Relaxed point defects in IrMgIn (Pmmm)

Each is one defect in a periodic cell, named by the atoms that it adds and removes. Nearby atoms may have rearranged, and its site needn't be the most stable one. Unless it was free, the lattice is the bulk crystal's, which may come from another functional.

One In vacancy (In15Ir16Mg16), relaxed in r2SCAN:
47
Lattice="5.9473 9.0754 0 5.9473 -9.0754 0 -5.9473 0 -9.0888" pbc="T T T"
Ir 0.006 -4.538 -9.086
Ir 2.968 -4.538 -9.086
Mg 1.487 -2.251 -9.058
Mg 1.487 2.251 -9.058
Ir 0.006 4.538 -9.086
Ir 2.968 4.538 -9.086
Ir -0.048 0 -9.027
Ir 3.021 0 -9.027
Mg 1.487 -6.839 -8.894
Mg 1.487 6.839 -8.894
In -1.487 -4.538 -6.817
In 1.487 -4.471 -6.817
In -1.801 0 -6.817
In 1.487 0 -6.817
In 4.775 0 -6.817
In -1.487 4.538 -6.817
In 1.487 4.471 -6.817
Mg 1.487 -6.839 -4.74
Mg 1.487 6.839 -4.74
Mg 1.487 -2.251 -4.575
Ir -0.048 0 -4.607
Ir 3.021 0 -4.607
Mg 1.487 2.251 -4.575
Mg 4.444 -6.815 -4.54
Ir 0.006 -4.538 -4.548
Ir 2.968 -4.538 -4.548
Mg 4.477 -2.26 -4.54
Mg 4.477 2.26 -4.54
Ir 0.006 4.538 -4.548
Ir 2.968 4.538 -4.548
Mg 4.444 6.815 -4.54
Ir 6.017 0 -4.449
Ir 8.851 0 -4.449
In 1.487 0 -2.382
In 1.487 -4.538 -2.272
In 4.46 -4.538 -2.272
In -1.487 0 -2.272
In 4.46 0 -2.272
In 1.487 4.538 -2.272
In 4.46 4.538 -2.272
In 7.434 0 -2.162
Ir 0.07 0 -0.095
Ir 2.904 0 -0.095
Mg 4.477 -6.815 -0.004
Mg 4.444 -2.26 -0.004
Mg 4.444 2.26 -0.004
Mg 4.477 6.815 -0.004
